Relaxed structures: Zr4Ti2BSb2

Biaxial strain was applied to Zr4Ti2BSb2 in the (100) plane. Positive strain is tensile. Indices refer to the conventional cell of the ordered crystal (Amm2). On the hexagonal axes of the simpler crystal in which Zr and Ti aren't told apart, (100) is of the type {0001}. The atoms and the rest of the lattice relaxed, so that the only stress is the imposed one.

Zr4Ti2BSb2 (Amm2), -1% biaxial strain in the (100) plane, relaxed in r2SCAN (VASP):
{"group": "Amm2", "cell": {"a": 3.791, "b": 12.548, "c": 7.235}, "sites": [["B", "2a", 0, 0, 0.0111], ["Sb", "4e", 0.5, 0.1699, 0.496], ["Ti", "4e", 0.5, 0.1096, 0.1129], ["Zr", "2a", 0, 0, 0.3813], ["Zr", "2b", 0.5, 0, 0.7744], ["Zr", "4d", 0, 0.1931, 0.8077]]}

Zr4Ti2BSb2 (Amm2), -1% biaxial strain in the (100) plane, relaxed in PBEsol (Quantum ESPRESSO):
{"group": "Amm2", "cell": {"a": 3.736, "b": 12.442, "c": 7.181}, "sites": [["B", "2a", 0, 0, 0.0117], ["Sb", "4e", 0.5, 0.17, 0.4958], ["Ti", "4e", 0.5, 0.1102, 0.1136], ["Zr", "2a", 0, 0, 0.3812], ["Zr", "2b", 0.5, 0, 0.7738], ["Zr", "4d", 0, 0.1928, 0.8072]]}

Zr4Ti2BSb2 (Amm2), +1% biaxial strain in the (100) plane, relaxed in r2SCAN (VASP):
{"group": "Amm2", "cell": {"a": 3.723, "b": 12.802, "c": 7.381}, "sites": [["B", "2a", 0, 0, 0.012], ["Sb", "4e", 0.5, 0.1693, 0.4964], ["Ti", "4e", 0.5, 0.1096, 0.1126], ["Zr", "2a", 0, 0, 0.3801], ["Zr", "2b", 0.5, 0, 0.7737], ["Zr", "4d", 0, 0.1932, 0.8081]]}

Zr4Ti2BSb2 (Amm2), +1% biaxial strain in the (100) plane, relaxed in PBEsol (Quantum ESPRESSO):
{"group": "Amm2", "cell": {"a": 3.665, "b": 12.694, "c": 7.326}, "sites": [["B", "2a", 0, 0, 0.0124], ["Sb", "4e", 0.5, 0.1693, 0.4962], ["Ti", "4e", 0.5, 0.1102, 0.1134], ["Zr", "2a", 0, 0, 0.3798], ["Zr", "2b", 0.5, 0, 0.773], ["Zr", "4d", 0, 0.1928, 0.8077]]}

Zr4Ti2BSb2 (Amm2), +2% biaxial strain in the (100) plane, relaxed in r2SCAN (VASP):
{"group": "Amm2", "cell": {"a": 3.688, "b": 12.928, "c": 7.454}, "sites": [["B", "2a", 0, 0, 0.0125], ["Sb", "4e", 0.5, 0.169, 0.4966], ["Ti", "4e", 0.5, 0.1095, 0.1126], ["Zr", "2a", 0, 0, 0.3796], ["Zr", "2b", 0.5, 0, 0.7733], ["Zr", "4d", 0, 0.1934, 0.8082]]}

Zr4Ti2BSb2 (Amm2), +2% biaxial strain in the (100) plane, relaxed in PBEsol (Quantum ESPRESSO):
{"group": "Amm2", "cell": {"a": 3.633, "b": 12.819, "c": 7.398}, "sites": [["B", "2a", 0, 0, 0.0126], ["Sb", "4e", 0.5, 0.169, 0.4966], ["Ti", "4e", 0.5, 0.1101, 0.1132], ["Zr", "2a", 0, 0, 0.3789], ["Zr", "2b", 0.5, 0, 0.7728], ["Zr", "4d", 0, 0.1928, 0.8081]]}

Zr4Ti2BSb2 (Amm2), +2% biaxial strain in the (100) plane, other dimensions held, relaxed in r2SCAN (VASP):
{"group": "Amm2", "cell": {"a": 3.759, "b": 12.928, "c": 7.454}, "sites": [["B", "2a", 0, 0, 0.0116], ["Sb", "4e", 0.5, 0.1692, 0.4966], ["Ti", "4e", 0.5, 0.1088, 0.1119], ["Zr", "2a", 0, 0, 0.3787], ["Zr", "2b", 0.5, 0, 0.7746], ["Zr", "4d", 0, 0.1927, 0.8091]]}

Zr4Ti2BSb2 (Amm2), +2% biaxial strain in the (100) plane, other dimensions held, relaxed in PBEsol (Quantum ESPRESSO):
{"group": "Amm2", "cell": {"a": 3.7, "b": 12.819, "c": 7.398}, "sites": [["B", "2a", 0, 0, 0.0121], ["Sb", "4e", 0.5, 0.1692, 0.4964], ["Ti", "4e", 0.5, 0.1095, 0.1127], ["Zr", "2a", 0, 0, 0.3785], ["Zr", "2b", 0.5, 0, 0.7738], ["Zr", "4d", 0, 0.1924, 0.8086]]}
